Relaxed structures from a DFT study of HfCl4 adsorbed on bare monoclinic ZrO2(-111)

They can include metastable forms and reference structures, such as a clean host or a free molecule. Learned potentials proposed many of the starting structures, and made any amorphous part.

A slab (Cl4HfO72Zr36), relaxed in r2SCAN+rVV10 with the first 36 atoms held:
113
Lattice="11.9703 0 0 -4.9808 11.1149 0 0 0 30" pbc="T T F"
O 8.003 3.232 5
O 2.352 6.937 5
O -3.298 10.642 5
O 10.682 0.442 5.446
O 5.032 4.147 5.446
O -0.619 7.852 5.446
O 4.436 0.532 5.537
O -1.214 4.237 5.537
O 5.106 7.942 5.537
O 8.232 0.659 5.926
Zr 9.528 2.347 5.899
O 2.582 4.364 5.926
Zr 3.877 6.052 5.899
O -3.069 8.069 5.926
Zr -1.773 9.757 5.899
O 1.8 2.027 6.142
O 8.12 5.732 6.142
O 2.47 9.437 6.142
Zr 3.832 2.599 6.155
Zr -1.819 6.304 6.155
Zr 4.501 10.009 6.155
Zr 6.307 0.128 6.431
Zr 0.589 0.353 6.428
Zr 0.657 3.833 6.431
Zr 6.909 4.058 6.428
Zr 6.976 7.538 6.431
Zr 1.258 7.763 6.428
O 5.876 2.143 6.948
O 0.226 5.848 6.948
O 6.546 9.553 6.948
O -0.562 2.257 7.149
O 5.758 5.962 7.149
O 0.108 9.667 7.149
O 8.593 3.098 7.498
O 2.943 6.803 7.498
O -2.708 10.508 7.498
O 3.775 2.957 8.137
O -1.885 6.652 8.137
O 4.444 10.363 8.137
O 6.69 0.213 8.519
O 1.039 3.918 8.509
O 7.369 7.628 8.514
O 0.236 0.291 8.737
O 6.566 4.007 8.739
O 0.911 7.72 8.733
Zr -0.102 5.777 9.049
Zr 5.526 2.076 9.066
Zr 6.213 9.471 9.061
O 4.255 0.463 9.228
O -1.397 4.17 9.228
O 4.919 7.88 9.188
Zr -0.296 2.289 9.262
Zr 6.055 6.003 9.286
Zr 0.394 9.703 9.308
Zr 8.613 3.597 9.515
Zr 2.961 7.31 9.522
Zr -2.677 10.971 9.494
O 9.732 1.708 9.581
O 4.107 5.44 9.599
O -1.569 9.131 9.57
Zr 8.443 0.115 9.755
Zr 2.819 3.875 9.756
Zr -2.86 7.54 9.777
O 1.781 1.883 10.018
O 8.113 5.58 10.081
O 2.445 9.298 10.079
O 7.296 1.978 10.315
O 1.655 5.697 10.286
O -3.993 9.392 10.332
O -1.089 6.688 10.636
O 4.56 2.957 10.67
O 5.195 10.311 10.663
O -0.282 2.714 11.32
O 6.111 6.577 11.285
O 0.401 10.131 11.358
O 8.952 3.599 11.665
O 3.222 7.344 11.666
O -2.355 11.09 11.666
O 2.449 3.757 11.833
O 8.101 0.041 11.869
O -3.199 7.457 11.882
Zr 1.462 1.749 12.121
O 0.176 0.2 12.426
Zr 7.656 2.032 12.393
Zr 7.766 5.563 12.381
Zr 2.113 9.195 12.367
Zr 2.042 5.742 12.451
Zr -3.581 9.499 12.467
O 6.576 3.859 12.601
O 0.047 5.116 12.625
Zr -1.125 6.954 12.622
Zr 5.179 10.712 12.639
Zr 4.558 3.369 12.697
O 0.904 7.503 12.739
O 5.699 1.51 12.868
Zr -1.239 3.541 12.865
Zr 5.157 7.275 12.889
O 6.475 8.99 12.957
Zr -0.496 10.866 13.015
O 4.057 5.382 13.088
O -1.613 8.963 13.125
O 9.574 1.648 13.285
O 3.999 9.14 13.328
O 3.137 1.905 13.408
O -2.331 5.399 13.365
O 6.677 6.372 13.789
O 1.053 10.036 13.837
O 0.532 2.605 13.872
Cl -2.875 10.923 14.938
Hf 2.087 2.546 15.111
Cl 1.777 5.054 15.102
Cl 4.5 3.218 15.498
Cl 1.315 2.173 17.285
